Relaxed structures: P4/nmm LaOBr(001) on Pbam PbZrO3(001)

4 cells of LaOBr(001) on 1 of PbZrO3(001), with [110] along [100]; the film is strained by +0.7% and +0.4% in the plane and −0.5% along its normal. The learned potential PET-MAD placed the film on the substrate, for up to three pairs of terminations. DFT then relaxed up to 6 Å on each side of the interface, with the rest of the substrate held and the rest of the film rigid, and the same atoms of each slab alone.

The interface (24 Br, 24 La, 96 O, 24 Pb and 24 Zr atoms), relaxed in r2SCAN+rVV10:
192
Lattice="5.8805 0 0 0 11.8044 0 0 0 60.48" pbc="T T F"
Pb 0.816 1.592 7.309
Pb 3.758 4.315 7.308
O 4.185 7.847 7.613
O 1.24 9.854 7.612
Pb 4.792 10.034 7.645
Pb 1.85 7.668 7.651
O 4.606 2.264 7.775
O 1.671 3.641 7.774
O 0.28 0.316 9.201
O 3.228 5.578 9.207
O 0.258 6.092 9.443
O 3.192 11.617 9.44
Zr 4.489 7.271 9.578
Zr 1.544 10.436 9.577
Zr 4.364 1.495 9.712
Zr 1.427 4.406 9.711
O 2.529 8.52 9.717
O 5.467 9.186 9.716
O 2.973 2.888 10.219
O 0.034 3.013 10.216
O 4.12 7.146 11.642
O 1.182 10.557 11.641
O 4.71 1.018 11.721
Pb 1.242 1.542 11.699
Pb 4.179 4.365 11.699
O 1.774 4.884 11.722
Pb 1.685 7.46 11.71
Pb 4.629 10.252 11.712
O 0.182 2.816 13.483
O 3.122 3.086 13.483
O 2.759 8.718 13.483
O 5.699 8.989 13.483
Zr 4.36 1.469 13.748
Zr 1.42 4.433 13.748
Zr 4.46 7.371 13.748
Zr 1.52 10.335 13.748
O 2.94 0 13.929
O 0 5.902 13.929
O 0 0 14.136
O 2.94 5.902 14.136
Pb 1.189 1.45 15.794
O 4.562 1.858 15.794
O 1.622 4.045 15.794
Pb 4.129 4.452 15.794
Pb 1.752 7.352 15.794
O 4.259 7.76 15.794
O 1.319 9.947 15.794
Pb 4.692 10.354 15.794
O 0 0 17.451
O 2.94 5.902 17.451
O 2.94 0 17.658
O 0 5.902 17.658
Zr 4.36 1.469 17.839
Zr 1.42 4.433 17.839
Zr 4.46 7.371 17.839
Zr 1.52 10.335 17.839
O 0.182 2.816 18.104
O 3.122 3.086 18.104
O 2.759 8.718 18.104
O 5.699 8.989 18.104
O 4.705 1.11 19.89
Pb 1.231 1.52 19.89
Pb 4.172 4.382 19.89
O 1.764 4.792 19.89
O 4.116 7.013 19.89
Pb 1.709 7.422 19.89
Pb 4.649 10.284 19.89
O 1.176 10.694 19.89
O 0.182 2.816 21.676
O 3.122 3.086 21.676
O 2.759 8.718 21.676
O 5.699 8.989 21.676
Zr 4.36 1.469 21.941
Zr 1.42 4.433 21.941
Zr 4.46 7.371 21.941
Zr 1.52 10.335 21.941
O 2.94 0 22.122
O 0 5.902 22.122
O 0 0 22.329
O 2.94 5.902 22.329
Pb 1.189 1.45 23.987
O 4.562 1.858 23.987
O 1.622 4.045 23.987
Pb 4.129 4.452 23.987
Pb 1.752 7.352 23.987
O 4.259 7.76 23.987
O 1.319 9.947 23.987
Pb 4.692 10.354 23.987
O 0 0 25.644
O 2.94 5.902 25.644
O 2.939 0.003 25.793
O 5.878 5.901 25.792
Zr 4.364 1.458 26.019
Zr 1.421 4.447 26.018
Zr 4.456 7.365 26.022
Zr 1.518 10.344 26.021
O 0.146 2.849 26.348
O 3.084 3.052 26.352
O 2.8 8.755 26.352
O 5.742 8.951 26.355
O 4.602 1.121 28.084
O 1.66 4.778 28.085
O 4.227 7.013 28.084
O 1.286 10.693 28.084
Pb 1.34 1.656 28.193
Pb 4.269 4.253 28.197
Pb 1.599 7.559 28.214
Pb 4.55 10.154 28.214
O 2.869 8.83 29.848
O 5.811 8.873 29.84
O 0.09 2.911 29.858
O 3.03 2.988 29.851
Zr 4.421 1.37 30.029
Zr 1.476 4.534 30.03
Zr 4.404 7.264 30.028
Zr 1.468 10.446 30.03
O 2.93 0.015 30.314
O 5.874 5.892 30.314
O 2.932 5.91 30.444
O 5.863 11.783 30.446
Br 4.422 1.547 33.05
Br 1.482 4.357 33.05
Br 4.453 7.447 33.048
Br 1.513 10.26 33.049
La 1.495 1.477 34.53
La 4.436 4.43 34.529
La 1.502 7.378 34.529
La 4.442 10.333 34.528
O 0.028 0.001 35.707
O 2.969 0.001 35.708
O 0.025 2.952 35.727
O 2.965 2.953 35.727
O 0.029 5.903 35.708
O 2.969 5.904 35.707
O 0.033 8.855 35.726
O 2.973 8.854 35.726
La 4.436 1.479 36.902
La 1.496 4.427 36.903
La 4.441 7.382 36.902
La 1.501 10.329 36.901
Br 1.499 1.477 38.386
Br 4.439 4.428 38.386
Br 1.499 7.379 38.386
Br 4.439 10.33 38.386
Br 4.439 1.475 40.396
Br 1.498 4.426 40.396
Br 4.439 7.378 40.396
Br 1.498 10.329 40.396
La 1.498 1.476 41.886
La 4.438 4.427 41.886
La 1.498 7.378 41.886
La 4.438 10.329 41.886
O 0.026 0.001 43.071
O 2.969 0.002 43.072
O 0.029 2.953 43.072
O 2.966 2.952 43.071
O 0.026 5.903 43.071
O 2.969 5.904 43.072
O 0.029 8.855 43.072
O 2.966 8.854 43.071
La 4.439 1.479 44.257
La 1.499 4.43 44.257
La 4.439 7.381 44.257
La 1.499 10.332 44.257
Br 1.499 1.477 45.747
Br 4.439 4.428 45.747
Br 1.499 7.379 45.747
Br 4.439 10.33 45.747
Br 4.439 1.475 47.756
Br 1.498 4.426 47.756
Br 4.439 7.378 47.756
Br 1.498 10.329 47.756
La 1.499 1.478 49.239
La 4.439 4.429 49.239
La 1.499 7.38 49.239
La 4.439 10.332 49.239
O 0.033 0.003 50.429
O 2.973 0.001 50.432
O 0.033 2.952 50.432
O 2.973 2.955 50.429
O 0.033 5.906 50.429
O 2.973 5.903 50.432
O 0.033 8.854 50.432
O 2.973 8.857 50.429
La 4.443 1.481 51.615
La 1.503 4.432 51.615
La 4.443 7.383 51.615
La 1.503 10.334 51.615
Br 1.501 1.475 53.197
Br 4.441 4.426 53.197
Br 1.501 7.377 53.197
Br 4.441 10.328 53.197

The strained slab of P4/nmm LaOBr(001) alone (24 Br, 24 La and 24 O atoms), relaxed in r2SCAN+rVV10:
72
Lattice="5.8805 0 0 0 11.8044 0 0 0 33.6" pbc="T T F"
Br 4.445 1.473 6.686
Br 1.504 4.425 6.686
Br 4.444 7.376 6.686
Br 1.504 10.328 6.686
La 1.504 1.476 8.264
La 4.445 4.428 8.264
La 1.504 7.378 8.264
La 4.444 10.33 8.264
O 0.034 -0.001 9.445
O 2.974 -0.001 9.445
O 0.034 2.95 9.445
O 2.974 2.95 9.446
O 0.034 5.902 9.445
O 2.974 5.902 9.445
O 0.034 8.853 9.446
O 2.974 8.853 9.445
La 4.444 1.476 10.629
La 1.504 4.426 10.629
La 4.444 7.378 10.629
La 1.504 10.329 10.629
Br 1.504 1.474 12.117
Br 4.444 4.425 12.117
Br 1.504 7.376 12.117
Br 4.444 10.327 12.117
Br 4.443 1.473 14.126
Br 1.503 4.424 14.126
Br 4.443 7.375 14.126
Br 1.503 10.326 14.126
La 1.502 1.473 15.616
La 4.442 4.425 15.616
La 1.502 7.376 15.616
La 4.442 10.327 15.616
O 2.974 -0.001 16.802
O 2.971 2.949 16.801
O 0.033 2.95 16.802
O 0.03 5.9 16.801
O 2.974 5.901 16.802
O 0.033 8.852 16.802
O 2.971 8.851 16.801
O 0.03 11.802 16.801
La 4.444 1.476 17.987
La 1.503 4.427 17.987
La 4.444 7.378 17.987
La 1.503 10.329 17.987
Br 1.504 1.474 19.477
Br 4.444 4.425 19.477
Br 1.504 7.376 19.477
Br 4.444 10.327 19.477
Br 4.443 1.473 21.487
Br 1.503 4.424 21.487
Br 4.443 7.375 21.487
Br 1.503 10.326 21.487
La 1.504 1.475 22.969
La 4.444 4.427 22.969
La 1.504 7.378 22.969
La 4.444 10.329 22.969
O 0.037 0.001 24.159
O 0.038 2.949 24.162
O 2.978 2.952 24.159
O 0.037 5.903 24.159
O 2.978 5.9 24.162
O 0.038 8.851 24.162
O 2.978 8.854 24.159
O 2.978 11.802 24.162
La 4.448 1.478 25.345
La 1.508 4.429 25.345
La 4.448 7.38 25.345
La 1.508 10.331 25.345
Br 1.505 1.472 26.927
Br 4.446 4.423 26.927
Br 1.505 7.374 26.927
Br 4.446 10.325 26.927

The interface (24 Br, 24 La, 96 O, 24 Pb and 24 Zr atoms), relaxed in r2SCAN+rVV10:
192
Lattice="5.8805 0 0 0 11.8044 0 0 0 60.48" pbc="T T F"
Pb 1.123 1.361 7.416
Pb 4.069 4.543 7.424
Pb 1.805 7.257 7.432
Pb 4.75 10.448 7.431
O 4.814 0.945 7.555
O 1.878 4.953 7.555
O 3.997 6.843 7.557
O 1.06 10.867 7.556
O 0.334 2.697 9.236
O 3.272 3.201 9.235
O 2.614 8.608 9.236
O 5.556 9.095 9.231
Zr 4.384 1.483 9.521
Zr 1.443 4.419 9.522
Zr 4.435 7.383 9.521
Zr 1.496 10.324 9.521
O 5.875 5.896 9.589
O 2.944 11.802 9.592
O 2.935 5.903 10.059
O 5.878 11.8 10.061
Pb 1.174 1.439 11.596
O 4.551 1.85 11.584
O 1.608 4.05 11.584
Pb 4.113 4.468 11.597
Pb 1.763 7.347 11.598
O 4.275 7.749 11.583
O 1.337 9.956 11.584
Pb 4.701 10.369 11.598
O 0 0 13.248
O 2.94 5.902 13.248
O 2.94 0 13.455
O 0 5.902 13.455
Zr 4.36 1.469 13.635
Zr 1.42 4.433 13.635
Zr 4.46 7.371 13.635
Zr 1.52 10.335 13.635
O 0.182 2.816 13.901
O 3.122 3.086 13.901
O 2.759 8.718 13.901
O 5.699 8.989 13.901
O 4.705 1.11 15.687
Pb 1.231 1.52 15.687
Pb 4.172 4.382 15.687
O 1.764 4.792 15.687
O 4.116 7.013 15.687
Pb 1.709 7.422 15.687
Pb 4.649 10.284 15.687
O 1.176 10.694 15.687
O 0.182 2.816 17.473
O 3.122 3.086 17.473
O 2.759 8.718 17.473
O 5.699 8.989 17.473
Zr 4.36 1.469 17.738
Zr 1.42 4.433 17.738
Zr 4.46 7.371 17.738
Zr 1.52 10.335 17.738
O 2.94 0 17.918
O 0 5.902 17.918
O 0 0 18.125
O 2.94 5.902 18.125
Pb 1.189 1.45 19.783
O 4.562 1.858 19.783
O 1.622 4.045 19.783
Pb 4.129 4.452 19.783
Pb 1.752 7.352 19.783
O 4.259 7.76 19.783
O 1.319 9.947 19.783
Pb 4.692 10.354 19.783
O 0 0 21.441
O 2.94 5.902 21.441
O 2.94 0 21.648
O 0 5.902 21.648
Zr 4.36 1.469 21.828
Zr 1.42 4.433 21.828
Zr 4.46 7.371 21.828
Zr 1.52 10.335 21.828
O 0.182 2.816 22.094
O 3.122 3.086 22.094
O 2.759 8.718 22.094
O 5.699 8.989 22.094
O 4.705 1.11 23.88
Pb 1.231 1.52 23.88
Pb 4.172 4.382 23.88
O 1.764 4.792 23.88
O 4.116 7.013 23.88
Pb 1.709 7.422 23.88
Pb 4.649 10.284 23.88
O 1.176 10.694 23.88
O 0.154 2.837 25.63
O 3.094 3.063 25.622
O 2.794 8.745 25.624
O 5.732 8.962 25.618
Zr 4.37 1.482 25.913
Zr 1.431 4.42 25.914
Zr 4.449 7.387 25.914
Zr 1.508 10.317 25.913
O 2.935 0.002 26.127
O 5.879 5.898 26.125
O 2.944 5.9 26.384
O 5.877 11.802 26.386
O 4.43 1.83 27.978
O 1.519 4.066 27.978
O 4.403 7.729 27.979
O 1.432 9.972 27.978
Pb 1.302 1.303 28.095
Pb 4.236 4.596 28.08
Pb 1.632 7.207 28.127
Pb 4.579 10.497 28.103
O 0 -0.001 29.66
O 2.955 5.894 29.663
O 0.022 5.91 29.848
O 2.942 11.798 29.847
Zr 4.347 1.585 29.925
Zr 1.414 4.31 29.926
Zr 4.477 7.482 29.925
Zr 1.53 10.22 29.924
O 2.87 8.748 30.247
O 0.061 2.86 30.26
O 2.999 3.033 30.283
O 5.814 8.949 30.273
Br 4.431 1.404 32.945
Br 1.485 4.488 32.946
Br 4.426 7.309 32.945
Br 1.491 10.387 32.945
La 1.49 1.474 34.424
La 4.43 4.422 34.425
La 1.489 7.376 34.425
La 4.43 10.323 34.425
O 0.02 2.946 35.603
O 2.96 2.947 35.603
O 0.018 5.898 35.622
O 2.959 5.898 35.621
O 0.02 8.849 35.604
O 2.96 8.849 35.604
O 0.02 11.8 35.62
O 2.96 11.8 35.623
La 4.43 1.47 36.797
La 1.49 4.425 36.797
La 4.43 7.372 36.798
La 1.49 10.327 36.798
Br 1.49 1.471 38.281
Br 4.43 4.422 38.281
Br 1.49 7.373 38.281
Br 4.43 10.324 38.281
Br 4.429 1.47 40.29
Br 1.489 4.421 40.29
Br 4.429 7.372 40.29
Br 1.489 10.323 40.29
La 1.489 1.471 41.78
La 4.429 4.422 41.78
La 1.489 7.373 41.78
La 4.429 10.324 41.78
O 0.02 2.947 42.966
O 2.957 2.946 42.966
O 0.017 5.897 42.966
O 2.96 5.899 42.966
O 0.02 8.85 42.966
O 2.957 8.848 42.966
O 0.017 11.8 42.966
O 2.96 11.801 42.966
La 4.43 1.473 44.152
La 1.49 4.424 44.152
La 4.43 7.375 44.152
La 1.49 10.326 44.152
Br 1.49 1.471 45.642
Br 4.43 4.422 45.642
Br 1.49 7.373 45.642
Br 4.43 10.324 45.642
Br 4.429 1.47 47.651
Br 1.489 4.421 47.651
Br 4.429 7.372 47.651
Br 1.489 10.323 47.651
La 1.49 1.473 49.134
La 4.43 4.424 49.134
La 1.49 7.375 49.134
La 4.43 10.326 49.134
O 0.024 2.946 50.326
O 2.964 2.949 50.324
O 0.024 5.9 50.324
O 2.964 5.897 50.326
O 0.024 8.848 50.326
O 2.964 8.851 50.324
O 0.024 11.802 50.324
O 2.964 11.8 50.326
La 4.434 1.475 51.51
La 1.494 4.426 51.51
La 4.434 7.377 51.51
La 1.494 10.328 51.51
Br 1.492 1.469 53.092
Br 4.432 4.42 53.092
Br 1.492 7.371 53.092
Br 4.432 10.322 53.092

The interface (24 Br, 24 La, 96 O, 24 Pb and 24 Zr atoms), relaxed in r2SCAN+rVV10:
192
Lattice="5.8805 0 0 0 11.8044 0 0 0 60.48" pbc="T T F"
O 0.055 2.835 7.168
O 2.994 3.064 7.169
O 2.888 8.742 7.166
O 5.832 8.959 7.156
O 2.938 0.002 7.442
O 5.872 5.895 7.448
Zr 4.312 1.585 7.47
Zr 1.372 4.317 7.472
Zr 4.505 7.492 7.47
Zr 1.564 10.216 7.473
O 2.937 5.903 7.753
O 0.001 11.802 7.752
Pb 1.255 1.322 9.268
Pb 4.201 4.589 9.265
Pb 1.68 7.224 9.277
Pb 4.617 10.495 9.284
O 4.401 1.775 9.409
O 1.453 4.12 9.41
O 4.426 7.681 9.41
O 1.484 10.019 9.412
O 0.002 0 11.007
O 2.937 5.905 11.004
O 5.878 5.901 11.346
O 2.945 11.802 11.343
Zr 4.368 1.481 11.486
Zr 1.427 4.426 11.485
Zr 4.452 7.381 11.485
Zr 1.513 10.328 11.486
O 0.182 2.816 11.743
O 3.122 3.086 11.743
O 2.759 8.718 11.743
O 5.699 8.989 11.743
O 4.705 1.11 13.528
Pb 1.231 1.52 13.528
Pb 4.172 4.382 13.528
O 1.764 4.792 13.528
O 4.116 7.013 13.528
Pb 1.709 7.422 13.528
Pb 4.649 10.284 13.528
O 1.176 10.694 13.528
O 0.182 2.816 15.314
O 3.122 3.086 15.314
O 2.759 8.718 15.314
O 5.699 8.989 15.314
Zr 4.36 1.469 15.58
Zr 1.42 4.433 15.58
Zr 4.46 7.371 15.58
Zr 1.52 10.335 15.58
O 2.94 0 15.76
O 0 5.902 15.76
O 0 0 15.967
O 2.94 5.902 15.967
Pb 1.189 1.45 17.625
O 4.562 1.858 17.625
O 1.622 4.045 17.625
Pb 4.129 4.452 17.625
Pb 1.752 7.352 17.625
O 4.259 7.76 17.625
O 1.319 9.947 17.625
Pb 4.692 10.354 17.625
O 0 0 19.283
O 2.94 5.902 19.283
O 2.94 0 19.49
O 0 5.902 19.49
Zr 4.36 1.469 19.67
Zr 1.42 4.433 19.67
Zr 4.46 7.371 19.67
Zr 1.52 10.335 19.67
O 0.182 2.816 19.936
O 3.122 3.086 19.936
O 2.759 8.718 19.936
O 5.699 8.989 19.936
O 4.705 1.11 21.721
Pb 1.231 1.52 21.721
Pb 4.172 4.382 21.721
O 1.764 4.792 21.721
O 4.116 7.013 21.721
Pb 1.709 7.422 21.721
Pb 4.649 10.284 21.721
O 1.176 10.694 21.721
O 0.182 2.816 23.507
O 3.122 3.086 23.507
O 2.759 8.718 23.507
O 5.699 8.989 23.507
Zr 4.36 1.469 23.773
Zr 1.42 4.433 23.773
Zr 4.46 7.371 23.773
Zr 1.52 10.335 23.773
O 2.94 0 23.953
O 0 5.902 23.953
O 0 0 24.16
O 2.94 5.902 24.16
Pb 1.167 1.445 25.805
O 4.563 1.843 25.827
O 1.626 4.05 25.821
Pb 4.107 4.452 25.805
Pb 1.774 7.353 25.806
O 4.254 7.754 25.821
O 1.319 9.961 25.827
Pb 4.715 10.36 25.807
O 0.003 0.001 27.389
O 2.941 5.901 27.38
Zr 4.394 1.487 27.897
Zr 1.448 4.415 27.885
O 5.88 5.901 27.859
Zr 4.433 7.389 27.885
Zr 1.489 10.318 27.897
O 2.945 11.8 27.879
O 0.337 2.699 28.136
O 3.278 3.205 28.135
O 2.601 8.597 28.135
O 5.544 9.106 28.134
O 1.89 4.926 29.844
O 3.992 6.878 29.844
O 4.844 0.976 29.859
Pb 1.181 1.33 29.92
Pb 4.109 4.579 29.92
Pb 1.775 7.226 29.922
Pb 4.699 10.476 29.918
O 1.037 10.83 29.858
Br 2.958 0.002 33.091
Br 0.022 2.949 33.084
Br 2.958 5.904 33.116
Br 0.013 8.86 33.084
La 0.019 0.002 34.656
La 2.958 2.947 34.655
La 0.019 5.904 34.655
La 2.96 8.862 34.655
O 1.489 1.477 35.838
O 4.429 1.477 35.838
O 1.488 4.427 35.837
O 4.43 4.427 35.835
O 1.488 7.381 35.834
O 4.43 7.381 35.837
O 1.489 10.331 35.838
O 4.429 10.331 35.838
La 2.959 0.002 37.022
La 0.019 2.954 37.021
La 2.959 5.904 37.017
La 0.019 8.854 37.021
Br 0.019 0.002 38.506
Br 2.959 2.953 38.506
Br 0.019 5.904 38.506
Br 2.959 8.855 38.506
Br 2.958 0.001 40.515
Br 0.018 2.952 40.515
Br 2.958 5.903 40.515
Br 0.018 8.854 40.515
La 0.018 0.002 42.005
La 2.958 2.953 42.005
La 0.018 5.904 42.005
La 2.958 8.855 42.005
O 1.486 1.477 43.191
O 4.429 1.478 43.191
O 1.489 4.429 43.191
O 4.426 4.428 43.191
O 1.486 7.379 43.191
O 4.429 7.38 43.191
O 1.489 10.332 43.191
O 4.426 10.33 43.191
La 2.959 0.004 44.376
La 0.019 2.955 44.376
La 2.959 5.906 44.376
La 0.019 8.857 44.376
Br 0.019 0.002 45.867
Br 2.959 2.953 45.867
Br 0.019 5.904 45.867
Br 2.959 8.855 45.867
Br 2.958 0.001 47.876
Br 0.018 2.952 47.876
Br 2.958 5.903 47.876
Br 0.018 8.854 47.876
La 0.019 0.004 49.359
La 2.959 2.955 49.359
La 0.019 5.906 49.359
La 2.959 8.857 49.359
O 1.493 1.48 50.549
O 4.433 4.431 50.549
O 1.493 7.382 50.549
O 4.433 10.333 50.549
O 4.434 1.477 50.551
O 1.493 4.428 50.551
O 4.434 7.379 50.551
O 1.493 10.331 50.551
La 2.963 0.006 51.734
La 0.023 2.957 51.734
La 2.963 5.908 51.734
La 0.023 8.859 51.734
Br 0.021 0 53.317
Br 2.961 2.951 53.317
Br 0.021 5.902 53.317
Br 2.961 8.853 53.317
